Relaxed structures: Pnma BiCuS2(001) on P2/c InTaO4(11-1)

2 cells of BiCuS2(001) on 1 of InTaO4(11-1), with [110] along [101]; the film is strained by +3.6% and −4.7% in the plane and +0.8% along its normal. The learned potential PET-MAD placed the film on the substrate, for up to three pairs of terminations. DFT then relaxed up to 6 Å on each side of the interface, with the rest of the substrate held and the rest of the film rigid, and the same atoms of each slab alone.

The interface (16 Bi, 16 Cu, 12 In, 48 O, 32 S and 12 Ta atoms), relaxed in r2SCAN+rVV10:
136
Lattice="6.992 0 0 3.2638 6.7951 0 0 0 60.48" pbc="T T F"
O 2.046 0.808 7.241
O 4.726 0.905 7.365
O 7.123 2.926 7.494
In 5.138 2.872 8.055
O 3.05 3.401 8.066
O 5.322 5.087 8.073
Ta 6.765 6.567 8.182
Ta 1.534 2.198 8.392
In 3.319 5.516 8.607
O 8.195 5.458 8.935
O 7.218 0.721 9.272
O 3.014 0.87 9.592
O 5.347 2.683 10.179
O 8.118 2.791 10.315
O 3.483 4.798 10.63
Ta 6.787 1.381 11.084
In 8.376 4.736 11.088
O 6.299 5.239 11.249
O 5.368 0.139 11.384
In 3.288 0.632 11.637
Ta 4.912 3.993 11.584
O 1.178 0.56 12.08
O 3.494 2.603 12.328
O 6.291 2.708 12.498
O 8.622 4.545 13.227
O 4.427 4.65 13.397
O 6.747 6.705 13.654
Ta 3.028 3.243 14.149
In 4.66 6.618 14.162
O 6.302 0.316 14.312
O 1.619 2.018 14.45
In 6.524 2.512 14.6
Ta 8.156 5.887 14.614
O 4.438 2.425 15.109
O 6.758 4.479 15.366
O 2.562 4.584 15.536
O 4.894 6.421 16.265
O 7.69 6.526 16.434
O 6.747 1.786 16.692
In 4.66 1.699 17.2
Ta 6.292 5.119 17.186
O 2.574 2.192 17.35
O 4.882 3.894 17.488
In 2.796 4.388 17.638
Ta 1.164 0.967 17.652
O 7.702 4.301 18.146
O 10.022 6.355 18.403
O 5.826 6.46 18.573
O 4.894 1.502 19.302
O 7.696 1.585 19.474
O 3.024 3.654 19.721
In 7.901 3.57 20.139
Ta 6.281 0.187 20.243
O 5.824 4.059 20.406
O 8.133 5.764 20.539
Ta 4.409 2.829 20.706
In 6.029 6.261 20.695
O 3.939 6.154 21.226
O 3.046 1.423 21.46
O 5.82 1.512 21.632
O 8.235 3.378 22.174
O 3.983 3.453 22.551
O 6.28 5.621 22.78
Ta 2.622 2.006 23.333
In 4.179 5.436 23.349
Ta 7.672 4.521 23.524
O 1.132 0.86 23.611
O 9.103 5.941 23.698
In 6.001 1.334 23.766
O 6.372 3.392 24.221
O 3.941 1.174 24.365
O 2.089 3.391 24.558
S 4.906 5.303 25.939
Cu 6.707 6.757 26.011
S 6.767 1.714 26.358
Cu 1.538 3.197 26.507
S 8.16 5.34 27.163
S 3.121 1.836 27.413
Bi 5.234 3.188 27.829
Bi 3.413 6.42 27.828
Bi 1.494 3.109 29.676
Bi 6.656 6.545 29.651
S 5.527 1.13 30.12
S 3.588 4.471 30.221
Cu 5.17 3.142 31.233
Cu 3.306 6.54 31.233
S 1.886 1.083 31.374
S 7.014 4.481 31.374
S 4.449 2.784 33.367
S 9.577 6.181 33.367
Cu 2.606 1.442 33.506
Cu 7.734 4.84 33.506
S 8.06 2.804 34.577
S 6.196 6.202 34.577
Bi 5.931 1.452 35.079
Bi 4.067 4.85 35.079
Bi 2.69 1.464 36.911
Bi 7.818 4.862 36.911
S 0.556 0.121 37.417
S 5.684 3.519 37.417
Cu 6.001 1.482 38.484
Cu 4.137 4.879 38.484
S 4.163 0.136 38.623
S 2.299 3.533 38.623
S 6.726 1.837 40.618
S 4.862 5.235 40.618
Cu 1.577 3.177 40.757
Cu 6.705 6.575 40.757
S 3.121 1.82 41.827
S 8.249 5.218 41.827
Bi 5.252 3.168 42.331
Bi 3.388 6.566 42.331
Bi 8.492 3.148 44.163
Bi 6.628 6.546 44.163
S 5.493 1.106 44.669
S 3.629 4.503 44.669
Cu 5.17 3.142 45.738
Cu 3.306 6.54 45.738
S 1.886 1.083 45.879
S 7.014 4.481 45.879
S 4.449 2.784 47.872
S 9.577 6.181 47.872
Cu 2.606 1.442 48.01
Cu 7.734 4.84 48.01
S 8.088 2.825 49.094
S 6.224 6.223 49.094
Bi 5.967 1.46 49.54
Bi 4.103 4.857 49.54
Bi 2.686 1.455 51.571
Bi 7.814 4.852 51.571
S 0.544 0.097 52.054
S 5.672 3.494 52.054
Cu 5.739 1.334 52.558
Cu 3.874 4.732 52.558
S 4.077 0.054 53.284
S 2.213 3.452 53.284

The strained slab of Pnma BiCuS2(001) alone (16 Bi, 16 Cu and 32 S atoms), relaxed in r2SCAN+rVV10:
64
Lattice="6.992 0 0 3.2638 6.7951 0 0 0 40.96" pbc="T T F"
S 6.65 1.753 6.825
S 4.786 5.151 6.825
Cu 8.322 3.051 7.517
Cu 6.458 6.449 7.517
S 3.107 1.809 8.043
S 8.235 5.206 8.043
Bi 5.262 3.155 8.532
Bi 3.398 6.552 8.532
Bi 1.54 3.158 10.559
Bi 6.668 6.555 10.559
S 5.524 1.126 10.987
S 3.66 4.523 10.987
Cu 5.176 3.145 12.091
Cu 3.312 6.542 12.091
S 1.892 1.086 12.231
S 7.02 4.484 12.231
S 4.456 2.786 14.225
S 9.584 6.184 14.225
Cu 2.612 1.444 14.363
Cu 7.74 4.842 14.363
S 8.066 2.807 15.435
S 6.202 6.205 15.435
Bi 5.937 1.455 15.936
Bi 4.073 4.852 15.936
Bi 2.697 1.467 17.768
Bi 7.825 4.864 17.768
S 0.563 0.124 18.274
S 5.691 3.522 18.274
Cu 6.007 1.484 19.341
Cu 4.143 4.882 19.341
S 4.17 0.138 19.481
S 2.305 3.536 19.481
S 6.732 1.84 21.475
S 4.868 5.237 21.475
Cu 1.583 3.18 21.614
Cu 6.711 6.577 21.614
S 3.127 1.822 22.685
S 8.255 5.22 22.685
Bi 5.258 3.171 23.189
Bi 3.394 6.568 23.189
Bi 8.498 3.151 25.02
Bi 6.634 6.548 25.02
S 5.499 1.108 25.526
S 3.635 4.506 25.526
Cu 5.176 3.145 26.595
Cu 3.312 6.542 26.595
S 1.892 1.086 26.736
S 7.02 4.484 26.736
S 4.456 2.786 28.73
S 9.584 6.184 28.73
Cu 2.612 1.444 28.868
Cu 7.74 4.842 28.868
S 8.094 2.828 29.951
S 6.23 6.225 29.951
Bi 5.973 1.462 30.397
Bi 4.109 4.86 30.397
Bi 2.692 1.457 32.428
Bi 7.82 4.855 32.428
S 0.55 0.099 32.911
S 5.678 3.497 32.911
Cu 5.745 1.337 33.416
Cu 3.881 4.734 33.416
S 4.084 0.057 34.141
S 2.219 3.454 34.141
